Relaxed crystal structures

CsCN3H4 (Pnma), relaxed in r2SCAN:
{"group": "Pnma", "cell": {"a": 7.161, "b": 7.238, "c": 7.833}, "sites": [["Cs", "4c", 0.0173, 0.25, 0.0791], ["C", "4c", 0.1208, 0.25, 0.6295], ["N", "4c", -0.016, 0.25, 0.5059], ["N", "8d", 0.179, 0.0829, 0.6808], ["H", "8d", 0.0601, 0.629, 0.5474], ["H", "8d", 0.2187, 0.6018, 0.2696]]}

BaNH (R3m), relaxed in r2SCAN:
{"group": "R3m", "cell": {"a": 4.307, "c": 9.71}, "sites": [["Ba", "3a", 0, 0, 0], ["N", "3a", 0, 0, 0.4642], ["H", "3a", 0, 0, 0.5701]]}

BaNH (I4mm), relaxed in r2SCAN:
{"group": "I4mm", "cell": {"a": 4.058, "c": 6.35}, "sites": [["Ba", "2a", 0, 0, 0], ["N", "2a", 0, 0, 0.4008], ["H", "2a", 0, 0, 0.5638]]}

Ba2SrN3H3 (I4mm), relaxed in r2SCAN:
{"group": "I4mm", "cell": {"a": 3.966, "c": 18.793}, "sites": [["Sr", "2a", 0, 0, 0], ["Ba", "2a", 0, 0, 0.3353], ["Ba", "2a", 0, 0, 0.6638], ["N", "2a", 0, 0, 0.1278], ["N", "2a", 0, 0, 0.4715], ["N", "2a", 0, 0, 0.8005], ["H", "2a", 0, 0, 0.1829], ["H", "2a", 0, 0, 0.5263], ["H", "2a", 0, 0, 0.8557]]}

BaNH (I4mm), relaxed in PBEsol:
{"group": "I4mm", "cell": {"a": 4.004, "c": 6.284}, "sites": [["Ba", "2a", 0, 0, 0], ["N", "2a", 0, 0, 0.3997], ["H", "2a", 0, 0, 0.566]]}

RaBaN2H2 (P4mm), relaxed in PBEsol:
{"group": "P4mm", "cell": {"a": 4.071, "c": 6.394}, "sites": [["Ba", "1a", 0, 0, 0], ["Ra", "1b", 0.5, 0.5, 0.499], ["N", "1a", 0, 0, 0.3923], ["N", "1b", 0.5, 0.5, 0.9054], ["H", "1a", 0, 0, 0.556], ["H", "1b", 0.5, 0.5, 0.0687]]}

RaNH (I4mm), relaxed in PBEsol:
{"group": "I4mm", "cell": {"a": 4.137, "c": 6.489}, "sites": [["Ra", "2a", 0, 0, 0], ["N", "2a", 0, 0, 0.4002], ["H", "2a", 0, 0, 0.5614]]}

RaNH (I4mm), relaxed in r2SCAN:
{"group": "I4mm", "cell": {"a": 4.195, "c": 6.555}, "sites": [["Ra", "2a", 0, 0, 0], ["N", "2a", 0, 0, 0.4011], ["H", "2a", 0, 0, 0.5591]]}

Ra3BaN4H4 (I4mm), relaxed in r2SCAN:
{"group": "I4mm", "cell": {"a": 5.885, "c": 13.011}, "sites": [["Ba", "2a", 0, 0, 0], ["Ra", "2a", 0, 0, 0.5029], ["Ra", "4b", 0, 0.5, 0.251], ["N", "2a", 0, 0, 0.195], ["N", "2a", 0, 0, 0.705], ["N", "4b", 0, 0.5, 0.4531], ["H", "2a", 0, 0, 0.2747], ["H", "2a", 0, 0, 0.7846], ["H", "4b", 0, 0.5, 0.5326]]}

RaBaN2H2 (P4mm), relaxed in r2SCAN:
{"group": "P4mm", "cell": {"a": 4.126, "c": 6.461}, "sites": [["Ba", "1a", 0, 0, 0], ["Ra", "1b", 0.5, 0.5, 0.4985], ["N", "1a", 0, 0, 0.3931], ["N", "1b", 0.5, 0.5, 0.9057], ["H", "1a", 0, 0, 0.5536], ["H", "1b", 0.5, 0.5, 0.0658]]}

RaBaN2H2 (P21/m), relaxed in r2SCAN:
{"group": "P2_1/m", "cell": {"a": 8.213, "b": 4.197, "c": 6.506, "beta": 91.15}, "sites": [["Ba", "2e", 0.1473, 0.25, 0.1677], ["Ra", "2e", 0.6509, 0.25, 0.3276], ["N", "2e", 0.1008, 0.25, 0.7794], ["N", "2e", 0.6114, 0.25, 0.7301], ["H", "2e", 0.0606, 0.25, 0.627], ["H", "2e", 0.5741, 0.25, 0.8814]]}

RaBaN2H2 (I41md), relaxed in r2SCAN:
{"group": "I4_1md", "cell": {"a": 5.837, "c": 12.912}, "sites": [["Ba", "4a", 0, 0, 0], ["Ra", "4a", 0, 0, 0.5031], ["N", "4a", 0, 0, 0.1967], ["N", "4a", 0, 0, 0.7069], ["H", "4a", 0, 0, 0.277], ["H", "4a", 0, 0, 0.787]]}
